Relaxed structures: amorphous As17Ag10S73

A learned potential made each cell by melting and quenching, and DFT then relaxed it at 0 K.

A cell of the glass, with its volume free (Ag10As16S71), relaxed in r2SCAN+rVV10:
97
Lattice="13.3581 0 0 0 13.3581 0 0 0 13.3581" pbc="T T T"
S 10.095 2.989 0.013
S 6.443 4.288 0.181
S 10.8 10.309 0.314
S 3.973 10.74 0.399
As 0.771 7.461 1.011
As 3.019 3.311 1.121
As 12.97 10.488 1.105
S 5.338 2.913 1.156
S 4.002 6.565 1.186
S 5.684 10.303 1.32
S 13.155 3.542 1.501
S 7.716 7.231 1.67
S 9.785 7.477 1.715
S 2.753 1.174 1.794
S 7.439 5.225 1.879
As 6.106 12.459 1.891
S 12.412 1.72 2.111
S 2.721 7.87 2.106
Ag 9.795 3.87 2.422
S 12.15 5.004 2.485
S 12.939 8.71 2.548
S 8.697 10.329 2.873
S 2.615 4.416 3.112
S 8.028 12.253 3.093
S 1.055 12.668 3.534
As 4.309 1.252 3.57
S 4.519 12.357 3.662
As 0.377 1.534 3.932
S 4.448 4.529 4.006
S 7.706 9.191 4.275
S 9.12 2.796 4.536
S 11.639 11.21 4.545
S 10.802 13.249 4.515
As 7.122 2.036 4.816
Ag 1.024 9.093 4.764
S 3.541 9.403 4.82
S 0.207 11.623 5.07
S 12.138 0.993 5.526
S 3.203 1.501 5.494
S 11.21 7.35 5.524
S 10.452 5.454 5.786
S 4.249 7.77 5.822
Ag 4.778 11.297 5.916
As 4.014 3.585 6.023
S 8.166 10.07 6.066
S 7.723 0.273 6.235
S 13.146 7.454 6.24
S 6.167 3.327 6.533
Ag 6.435 8.553 7.043
S 6.084 12.992 7.126
S 0.989 4.188 7.15
Ag 10.147 9.096 7.163
S 3.066 7.453 7.438
S 9.085 2.918 7.591
As 9.781 5.174 8.018
S 7.611 6.267 7.954
S 1.414 12.723 7.953
S 4.804 10.245 8.149
As 12.795 11.458 8.15
Ag 12.953 8.69 8.326
S 10.971 13.009 8.399
As 12.68 4.352 8.53
S 3.07 9.341 8.481
S 9.53 11.624 8.537
S 3.547 2.311 8.916
Ag 2.491 4.818 8.982
S 12.941 2.19 9.142
S 10.453 7.713 9.237
Ag 5.986 5.147 9.399
As 8.285 8.009 9.407
S 8.757 2.196 9.463
S 0.6 6.686 9.553
As 5.328 1.041 9.661
S 2.412 12.566 9.692
S 12.959 10.455 10.026
S 6.865 2.724 10.221
S 9.37 11.071 10.533
As 2.394 1.335 10.648
S 11.755 1.957 10.823
S 4.005 5.186 10.818
As 7.461 12.227 11.026
S 8.81 5.127 11.2
S 3.719 7.197 11.319
S 12.481 4.51 11.433
S 13.236 6.511 11.389
S 7.877 6.912 11.413
S 6.372 10.221 11.48
S 4.451 10.668 11.612
S 4.373 0.958 11.735
S 12.592 0.439 11.846
Ag 7.858 2.124 12.574
As 10.577 5.03 12.729
Ag 10.423 13.208 12.692
S 4.901 7.477 12.942
S 0.708 9.251 12.931
S 8.028 13.008 13.049
S 10.51 8.309 13.322

A cell of the glass, with its volume free (Ag10As18S75), relaxed in r2SCAN+rVV10:
103
Lattice="13.5839 0 0 0 13.5839 0 0 0 13.5839" pbc="T T T"
Ag 5.2 3.028 0.033
S 8.899 7.869 0.016
S 3.941 12.418 0.042
Ag 8.835 0.687 0.15
S 10.862 11.134 0.096
S 4.35 5.375 0.287
S 3.371 10.467 0.562
S 11.122 1.413 0.717
S 1.466 4.591 0.698
S 5.889 6.669 0.657
Ag 12.667 12.823 1.379
S 7.117 3.145 1.57
S 4.213 13.379 1.8
S 2.391 7.693 1.909
Ag 10.075 9.293 1.928
As 13.564 3.486 2.048
S 12.163 7.743 1.997
S 10.471 4.994 2.165
As 2.872 5.506 2.164
S 0.349 10.793 2.475
S 8.097 10.789 2.584
As 2.037 13.414 2.714
As 8.834 13.017 2.843
As 6.201 4.373 3.176
As 9.387 3.299 3.284
S 3.68 8.367 3.331
S 1.193 2.028 3.372
S 10.903 12.56 3.377
As 11.732 6.185 3.606
As 12.582 9.528 3.599
S 4.774 2.628 3.687
S 0.091 4.948 3.77
Ag 12.621 0.778 3.977
S 7.207 8.182 4.507
S 7.906 4.233 4.697
S 5.455 10.994 4.721
As 5.625 13.304 4.747
S 9.197 7.679 4.803
As 7.669 10.508 4.809
S 2.629 12.97 4.757
S 11.064 2.904 4.888
S 0.443 8.235 4.886
As 2.326 9.413 4.934
S 3.484 3.515 5.05
S 7.971 13.343 5
Ag 5.707 7.323 6.242
S 4.869 4.454 6.299
S 11.594 11.018 6.275
Ag 2.784 1.346 6.368
S 3.263 7.951 6.441
S 13.205 0.391 6.475
As 11.087 13.276 6.545
S 10.053 2.503 6.608
S 9.762 8.108 6.741
S 5.318 0.243 7.004
Ag 0.31 2.623 7.246
S 11.376 5.459 7.32
As 4.564 11.726 7.557
S 12.982 10.558 7.685
S 1.738 4.53 7.809
S 9.582 6.449 7.901
S 6.635 10.701 7.899
S 11.214 3.605 7.997
As 3.745 3.629 8.198
S 6.323 6.004 8.275
S 3.184 8.885 8.299
S 10.606 13.272 8.842
S 13.353 7.691 8.923
Ag 5.624 8.584 8.909
As 11.792 9.358 9.193
S 9.593 11.556 9.234
Ag 2.417 6.643 9.273
S 2.017 12.171 9.296
S 4.762 5.33 9.448
S 7.57 11.671 9.506
S 1.827 0.707 9.623
S 13.451 1.105 9.731
S 7.843 3.542 9.842
S 3.995 12.068 9.755
S 12.773 6.224 10.213
S 8.249 1.608 10.41
S 2.569 3.628 10.914
S 12.625 10.62 10.892
S 6.454 0.822 11.026
S 6.698 7.738 10.997
S 2.11 9.144 11.375
S 7.422 4.511 11.601
As 12.519 0.335 11.721
S 1.914 7.105 11.835
As 8.141 9.323 11.95
S 3.317 2.223 12.083
S 13.48 6.816 12.068
S 9.983 6.599 12.382
S 11.716 9.687 12.494
S 11.903 2.296 12.605
As 5.195 8.219 12.615
S 9.153 4.743 12.676
S 0.906 13.459 12.873
S 6.455 0.966 13.041
S 9.074 11.833 12.97
S 1.638 10.11 13.11
S 6.428 10.035 13.22
S 1.742 1.631 13.453

A cell of the glass, with its volume free (Ag10As16S71), relaxed in r2SCAN+rVV10:
97
Lattice="13.3399 0 0 0 13.3399 0 0 0 13.3399" pbc="T T T"
As 11.318 4.772 0.101
S 5.267 7.399 0.135
S 10.565 10.632 0.205
S 7.257 0.886 0.255
S 1.237 4.272 0.347
Ag 12.297 1.887 0.388
As 3.512 4.368 0.822
S 7.935 4.525 0.94
S 5.616 10.594 1.034
S 2.038 7.207 1.235
S 0.622 13.232 1.255
S 7.964 12.733 1.603
S 0.34 10.166 1.933
S 6.028 7.248 2.029
S 12.729 8.277 1.971
S 4.052 11.319 2.087
S 11.179 5.414 2.246
As 9.601 7.046 2.247
Ag 11.425 11.778 2.239
As 6.999 9.31 2.403
S 9.437 0.207 2.615
S 7.838 3.223 2.58
S 3.152 3.406 2.734
S 4.463 13.246 2.732
S 12.198 2.24 2.76
Ag 5.504 3.128 2.972
S 11.068 8.696 3.122
As 0.581 0.942 3.255
S 1.352 10.232 3.67
S 8.563 6.844 4.206
S 12.388 12.818 4.337
S 6.043 9.809 4.446
S 8.53 0.789 4.568
Ag 8.005 4.46 4.714
S 4.48 8.465 4.672
S 0.043 3.841 4.938
S 7.367 12.547 4.941
As 4.981 12.874 4.899
As 13.107 10.837 5.215
S 11.349 4.294 5.328
S 4.813 1.678 5.449
As 2.807 5.789 5.836
Ag 9.198 7.789 6.445
S 11.639 7.696 6.527
Ag 7.43 10.509 6.536
S 1.046 4.539 6.588
S 1.44 11.339 6.565
S 2.099 7.763 6.739
As 3.877 9.146 6.731
S 6.757 6.94 6.801
S 7.45 3.404 6.861
S 10.455 11.953 7.054
S 11.167 3.89 7.309
S 4.119 5.066 7.534
As 9.494 0.721 7.727
As 1.331 0.95 7.663
S 11.486 1.908 7.663
As 4.736 1.57 7.809
As 8.162 5.1 7.945
S 5.669 8.126 8.014
S 12.3 8.154 8.342
S 8.804 9.37 8.296
S 5.927 11.597 8.347
S 3.306 13.277 8.273
S 6.502 0.194 8.416
Ag 0.566 10.473 8.626
S 10.338 10.66 8.616
S 1.275 2.751 9.101
S 3.051 5.683 9.241
S 0.101 13.13 9.176
S 12.511 6.432 9.535
S 9.743 0.697 9.977
S 7.557 4.759 10.142
S 10.71 6.049 10.413
Ag 6.696 10.381 10.369
S 6.807 2.92 10.464
S 4.449 9.343 10.553
As 4.449 2.977 10.695
S 4.363 5.277 10.7
As 0.634 1.386 10.804
S 13.11 9.964 10.881
As 8.689 12.256 10.881
S 2.422 11.818 11.296
S 12.126 2.328 11.39
S 0.965 5.33 12.039
S 0.562 11.473 12.022
S 6.828 13.036 12.03
S 3.537 10.211 12.065
S 6.913 7.317 12.243
S 7.713 9.16 12.226
S 10.518 12.225 12.302
S 10.599 6.785 12.353
S 1.414 7.427 12.762
Ag 12.318 8.671 12.826
S 4.215 2.426 12.901
Ag 2.23 0.979 13.112
S 9.348 3.645 13.108

A cell of the glass, with its volume free (Ag10As18S75), relaxed in r2SCAN+rVV10:
103
Lattice="13.645 0 0 0 13.645 0 0 0 13.645" pbc="T T T"
S 9.742 6.108 0.014
S 4.281 13.559 0.249
S 6.652 2.463 0.335
S 13.483 9.182 0.328
As 11.358 11.797 0.277
Ag 3.513 9.446 0.534
As 3.131 5.923 0.57
S 9.895 10.069 0.592
S 7.665 12.628 0.563
S 4.751 7.359 0.844
Ag 12.446 6.338 0.922
Ag 1.961 2.107 1.624
S 3.803 3.954 1.623
S 2.066 11.346 1.596
S 6.507 11.4 1.779
S 4.008 0.751 2.072
S 1.544 6.79 2.075
Ag 8.296 1.025 2.182
As 9.1 6.43 2.182
S 10.703 1.373 2.342
S 12.329 11.734 2.311
As 0.262 10.098 2.36
S 7.849 8.135 2.453
S 8.188 4.577 2.738
S 13.62 2.908 2.89
S 11.16 6.848 2.911
Ag 5.705 7.208 3.351
Ag 12.009 4.635 3.468
As 3.28 11.598 3.497
S 7.287 11.561 3.646
S 3.607 9.321 3.735
As 4.715 3.964 3.753
S 1.766 5.704 3.781
S 6.902 1.411 4.135
S 10.912 1.329 4.303
S 13.584 1.466 4.316
S 10.237 9.906 4.347
S 3.696 5.946 4.462
S 1.389 12.092 4.7
S 3.12 2.624 4.751
As 6.008 13.098 4.807
S 10.604 3.181 5.063
Ag 8.034 4.62 5.226
S 11.799 10.361 5.505
S 8.891 8.88 5.685
S 3.736 9.094 5.786
S 6.545 6.575 5.912
S 12.565 6.259 5.994
As 8.557 1.017 6.129
S 0.17 2.161 6.131
S 1.887 8.416 6.273
S 10.61 6.146 6.526
S 1.995 11.963 6.642
S 11.287 12.041 6.612
S 7.329 12.809 6.638
S 3.701 2.866 6.707
S 7.397 2.817 6.926
S 10.009 8.065 7.119
S 4.711 1.17 7.294
As 0.775 10.159 7.328
Ag 11.604 2.745 7.421
As 4.945 6.152 7.428
As 0.15 5.796 7.954
S 9.81 1.013 8.253
S 10.34 11.298 8.28
S 4.997 8.234 8.47
As 8.112 5.57 8.625
S 13.054 7.797 8.898
S 12.338 4.536 9.037
S 6.011 4.927 9.046
As 3.487 0.36 9.062
As 8.044 2.145 9.075
S 1.921 10.273 9.238
S 4.889 12.233 9.184
Ag 13.376 2.437 9.832
S 11.719 11.128 9.763
S 0.145 0.025 9.894
S 9.103 3.96 9.883
S 2.468 6.911 10.243
S 8.447 7.264 10.158
S 4.301 7.75 10.323
As 0.884 8.606 10.418
S 4.523 1.88 10.494
S 11.949 13.043 10.546
S 1.901 3.623 11.053
S 8.256 10.858 11.233
S 6.342 10.014 11.389
As 4.964 11.809 11.456
S 7.202 6.86 11.704
Ag 1.586 12.688 11.678
S 3.099 2.095 11.906
S 9.145 1.358 11.966
S 3.101 10.756 12.014
S 9.493 9.618 12.272
S 12.352 2.966 12.421
S 13.469 6.026 12.378
S 8.032 5.366 12.825
S 13.039 10.791 12.787
As 6.287 0.411 12.943
As 0.679 4.132 12.947
S 12.529 1.145 13.37
S 8.718 2.446 13.532
S 0.765 0.599 13.58

A cell of the glass, with its volume free (Ag10As16S71), relaxed in r2SCAN+rVV10:
97
Lattice="13.2639 0 0 0 13.2639 0 0 0 13.2639" pbc="T T T"
S 2.282 5.646 0.012
Ag 8.318 12.375 0.037
S 8.117 3.15 0.056
S 11.96 7.01 0.07
Ag 10.44 10.186 0.06
S 6.561 10.387 0.331
S 3.874 4.524 0.742
S 3.08 12.916 0.887
As 0.751 12.669 1.192
S 11.898 3.444 1.545
Ag 7.302 8.282 1.516
S 1.778 8.611 1.476
S 11.242 11.953 1.518
S 0.642 2.91 1.559
S 1.432 6.628 1.601
S 7.468 3.985 1.849
Ag 4.741 11.246 1.915
S 4.952 7.359 2.256
S 0.634 1.186 2.636
S 8.303 12.357 2.712
As 10.078 6.195 2.851
As 3.541 9.096 2.915
As 12.091 10.455 2.918
As 3.381 4.418 2.992
S 0.968 11.36 3.001
S 4.59 2.533 3.124
As 8.941 2.78 3.144
S 6.327 12.803 3.151
Ag 8.413 10.054 3.542
S 8.497 7.592 3.593
S 5.053 5.929 3.677
S 11.805 7.102 4.168
S 9.684 4.563 4.341
S 2.286 8.048 4.456
As 3.511 1.15 4.555
S 13.049 5.604 4.725
S 7.686 2.091 4.934
S 11.261 11.232 4.906
S 6.084 10.082 4.993
S 10.957 1.519 5.062
S 1.599 2.323 5.129
S 5.96 12.104 5.066
As 12.487 13.065 5.375
As 9.028 0.425 5.632
S 3.355 7.984 6.164
S 5.149 3.611 6.403
S 4.699 1.679 6.513
S 2 11.195 6.566
S 3.177 4.593 6.734
S 12.696 5.068 6.685
S 0.055 8.743 6.687
S 8.733 9.734 6.652
S 6.445 7.253 6.786
S 2.023 2.986 7.022
As 8.711 6.81 7.132
S 8.62 4.481 7.366
Ag 10.919 3.17 7.47
As 2.043 9.177 7.63
S 11.987 12.909 7.607
As 12.09 7.14 7.739
S 10.396 9.992 7.821
As 6.925 10.589 7.801
S 9.023 0.779 8.044
S 12.708 1.456 8.142
S 5.91 8.513 8.251
As 2.263 12.493 8.43
S 7.382 1.697 8.752
S 4.346 11.907 8.803
S 8.701 7.267 9.368
As 8.081 3.808 9.509
S 4.879 5.556 9.678
S 12.931 6.952 9.73
S 2.061 4.036 9.794
As 9.697 9.318 9.853
S 7.943 10.708 9.891
S 10.2 3.399 10.022
S 1.168 11.056 9.975
S 4.101 3.745 10.178
Ag 10.701 5.818 10.174
S 12.681 11.861 10.48
Ag 12.961 1.117 10.617
Ag 5.211 12.981 10.75
S 1.001 3.171 11.275
S 5 6.776 11.39
S 9.795 0.242 11.685
Ag 12.938 5.173 11.923
S 5.508 10.073 11.854
S 6.567 2.428 12.261
S 2.887 12.052 12.266
S 3.522 10.104 12.361
S 11.367 1.036 12.595
S 6.345 6.075 12.61
S 9.891 6.607 12.62
S 12.448 8.784 12.612
S 6.196 0.482 12.81
S 8.892 8.346 12.771
S 11.258 3.227 12.883

A cell of the glass, with its volume free (Ag10As18S75), relaxed in r2SCAN+rVV10:
103
Lattice="13.6401 0 0 0 13.6401 0 0 0 13.6401" pbc="T T T"
As 3.726 4.515 0.068
S 4.11 12.148 0.092
As 12.047 12.871 0.192
As 7.373 3.935 0.261
S 5.38 2.862 0.417
S 9.786 12.368 0.532
S 0.205 9.647 0.774
Ag 7.158 0.066 0.998
S 13.595 3.998 0.997
S 8.617 2.084 1.051
As 11.885 2.582 1.535
S 8.807 7.368 1.489
S 6.607 9.854 1.66
As 11.904 6.77 1.755
Ag 4.733 8.398 2.011
S 9.9 5.722 2.105
S 9.807 11.044 2.09
As 4.19 11.647 2.377
S 2.933 1.236 2.48
S 13.323 5.224 2.623
S 2.881 6.934 2.668
S 0.724 10.115 2.7
S 12.947 1.011 2.815
S 2.346 12.984 2.903
S 3.838 5.26 3.125
S 5.819 13.11 3.08
S 8.424 1.994 3.191
S 5.81 5.687 3.195
Ag 6.349 3.349 3.526
As 4.741 1.4 3.835
As 11.749 8.232 3.817
S 9.97 12.199 3.781
S 0.413 8.502 3.92
S 9.746 3.065 4.307
S 8.098 8.697 4.303
S 11.953 11.95 4.334
S 13.068 1.986 4.607
S 4.171 8.773 4.938
S 5.055 10.601 5.093
S 11.587 6.499 5.221
Ag 6.223 7.093 5.224
As 10.992 1.39 5.434
As 7.448 10.373 5.444
S 4.132 1.034 5.879
S 1.929 5.945 5.891
S 7.16 4.909 6.052
S 8.086 0.84 6.229
S 1.536 11.653 6.157
S 11.94 11.182 6.252
Ag 6.291 2.523 6.487
Ag 2.442 8.183 6.646
Ag 4.853 12.461 6.844
As 0.377 4.75 6.987
S 11.004 7.585 6.955
As 3.779 4.387 7.119
S 0.801 13.23 7.073
S 11.319 2.718 7.219
S 7.057 8.88 7.182
S 12.302 12.763 7.426
S 7.552 12.908 7.387
S 2.046 10.309 7.803
S 7.837 5.437 7.868
S 1.923 3.562 8.201
S 4.359 6.316 8.178
S 0.561 9.009 8.169
S 11.254 6.121 8.314
S 5.501 9.503 8.303
As 9.541 2.396 8.627
S 5.244 3.258 8.721
S 13.262 5.989 8.778
As 6.039 5.267 9.346
S 10.842 9.582 9.318
S 4.425 12.461 9.322
S 7.764 13.541 9.383
S 9.76 0.275 9.467
S 3.388 0.562 9.594
S 13.102 1.235 9.899
S 6.287 9.922 10.229
S 10.636 3.438 10.4
S 7.687 8.478 10.384
Ag 12.944 9.655 10.487
As 0.085 12.902 10.495
Ag 1.187 2.828 10.632
Ag 3.171 10.909 10.603
S 9.054 4.584 10.972
As 9.515 9.759 11.042
As 2.517 6.48 11.186
S 1.591 9.326 11.365
S 3.997 1.135 11.474
S 3.242 4.317 11.474
S 7.613 3.304 11.741
S 11.916 12.06 11.724
S 4.582 7.336 11.782
S 10.261 7.835 12.135
S 2.193 1.235 12.535
S 1.357 13.056 12.519
S 6.03 12.15 13.039
S 8.574 7.179 13.118
S 11.904 1.42 13.228
S 1.524 6.621 13.228
S 6.681 10.198 13.304
S 5.165 6.35 13.487
As 2.129 8.835 13.482
